Relaxed structures from a DFT study of N on O's site next to N on O's site in In2O3 (Ia-3)

They can include metastable forms, forms that only their symmetry keeps from distorting, and reference structures, such as a clean host or a free molecule. Many lattices were held, and may come from another functional. Learned potentials proposed many of the starting structures, and made any amorphous part.

A supercell with the defect (64 In, 2 N and 94 O atoms, charge +1, net moment 1 μB), relaxed in HSE06:
160
Lattice="0 -10.157 -10.157 0 -10.157 10.157 -10.157 0 10.157" pbc="T T T"
In -2.207 -10.151 -7.634
In -0.013 -7.6 -7.29
O -0.964 -11.584 -6.417
O -1.432 -8.805 -6.07
In -2.562 -12.339 -5.096
In -0.008 -10.116 -5.107
In 0 -5.075 -5.048
O -3.656 -8.813 -4.117
O -1.457 -13.923 -4.026
O -4.099 -11.572 -3.738
O -1.34 -11.113 -3.707
O -0.974 -6.511 -3.731
In 0 -12.696 -3.089
In -2.259 -15.33 -2.597
In -2.894 -10.15 -2.547
In -2.199 -5.083 -2.53
In -5.056 -12.687 -2.189
In -0.017 -7.638 -2.195
O -3.597 -14.236 -1.416
O -6.421 -11.132 -1.42
O -1.358 -9.195 -1.433
O -4.111 -8.731 -1.343
O -0.969 -3.664 -1.326
O -1.402 -16.455 -0.991
N -0.467 -13.219 -0.983
O -3.664 -11.482 -0.968
O -1.416 -6.43 -0.971
In -0.001 -20.301 -0.001
In -5.047 -15.231 0.004
In -2.511 -12.969 0.043
In -7.608 -12.354 0
In -0.085 -10.212 0.024
In -5.085 -10.148 0.002
In -2.548 -7.96 0.002
In -5.074 -5.085 0.002
In -2.547 -2.882 -0.001
O -3.639 -16.571 0.961
O -6.508 -8.821 0.967
O -3.649 -6.414 0.967
O -1.432 -1.333 0.96
O -1.489 -11.472 1.123
O -0.982 -18.877 1.33
O -4.091 -13.806 1.337
O -6.048 -11.581 1.349
O -0.981 -8.726 1.334
O -4.108 -3.655 1.349
O -1.322 -14.261 1.434
O -8.82 -11.131 1.423
O -3.746 -9.177 1.432
O -6.411 -6.059 1.432
O -1.337 -4.105 1.423
In -5.078 -7.618 2.186
In 0 -2.539 2.183
In 0 -12.696 2.268
In -2.868 -15.225 2.541
In -7.277 -10.159 2.531
In -2.881 -5.076 2.532
In -2.22 -10.132 2.591
In -5.072 -12.698 2.88
In -5.086 -2.538 2.88
O -6.416 -14.268 3.644
O -8.817 -9.179 3.648
O -1.34 -6.056 3.648
O -3.741 -0.967 3.644
O -4.103 -16.653 3.722
O -1.339 -16.197 3.668
O -9.193 -13.808 3.74
O -3.747 -11.133 3.677
O -6.049 -8.738 3.726
O -4.108 -6.497 3.727
O -6.41 -4.101 3.678
O -0.972 -11.581 3.807
O -3.657 -13.889 4.113
O -6.518 -11.497 4.116
O -1.411 -8.814 4.111
O -8.747 -6.421 4.11
O -3.639 -3.738 4.116
In -7.604 -7.939 5.041
In -2.553 -7.297 5.042
In -2.542 -17.423 5.074
In -5.072 -15.243 5.069
In -7.595 -13.053 5.061
In -2.543 -12.358 5.11
In -5.069 -10.159 5.066
In 0 -10.159 5.109
In -5.089 -5.075 5.065
In -7.613 -2.877 5.11
O -6.5 -16.579 6.04
O -3.649 -8.82 6.044
O -6.506 -6.415 6.044
O -1.424 -13.895 6.076
O -8.7 -11.47 6.131
O -6.057 -13.82 6.419
O -4.129 -11.576 6.439
O -9.172 -8.714 6.399
O -0.984 -6.521 6.399
O -6.028 -3.659 6.439
O -6.419 -19.344 6.498
O -3.737 -16.205 6.498
O -8.817 -14.279 6.45
O -1.35 -11.124 6.546
O -6.388 -9.158 6.468
O -3.769 -6.078 6.468
O -8.806 -4.111 6.547
In -5.078 -17.774 7.271
In 0 -12.696 7.297
In -5.078 -7.617 7.266
In -7.263 -15.243 7.608
In -2.896 -10.151 7.631
In -7.896 -10.062 7.559
In -7.261 -5.085 7.63
In -10.14 -17.753 7.962
In -5.101 -12.704 7.968
O -8.799 -16.197 8.724
O -3.736 -14.26 8.738
O -6.56 -11.157 8.741
O -1.358 -9.125 8.739
O -8.799 -6.111 8.739
O -6.046 -16.661 8.814
O -4.128 -8.739 8.813
O -6.03 -6.496 8.813
O -9.187 -1.414 8.83
O -8.741 -18.962 9.186
O -6.494 -13.91 9.189
N -9.689 -12.177 9.175
O -3.712 -11.499 9.194
O -8.756 -8.938 9.166
O -6.445 -3.737 9.194
In -2.538 -7.935 10.149
In -7.62 -7.301 10.149
In -7.61 -17.431 10.159
In -10.073 -15.182 10.182
In -7.646 -12.425 10.2
In -5.11 -10.161 10.161
In -10.156 -5.093 10.157
O -6.518 -8.822 11.117
O -8.724 -3.746 11.117
O -8.668 -13.921 11.281
O -9.175 -16.667 11.491
O -6.066 -11.587 11.493
O -9.174 -6.515 11.487
O -8.835 -11.132 11.591
O -3.747 -9.178 11.565
O -6.41 -6.058 11.565
In -5.078 -7.618 12.347
In -7.936 -15.261 12.748
In -7.29 -10.167 12.697
In -7.95 -5.084 12.679
In -10.144 -7.635 13.025
O -8.817 -9.195 13.825
O -6.054 -8.739 13.879
O -9.185 -13.81 13.965
O -8.725 -6.429 14.244
O -6.5 -11.503 14.269
In -5.084 -10.151 15.228
In -7.614 -7.969 15.231
In -10.149 -5.119 15.207
O -8.732 -11.497 16.233
O -9.182 -8.724 16.584
In -7.958 -10.152 17.783
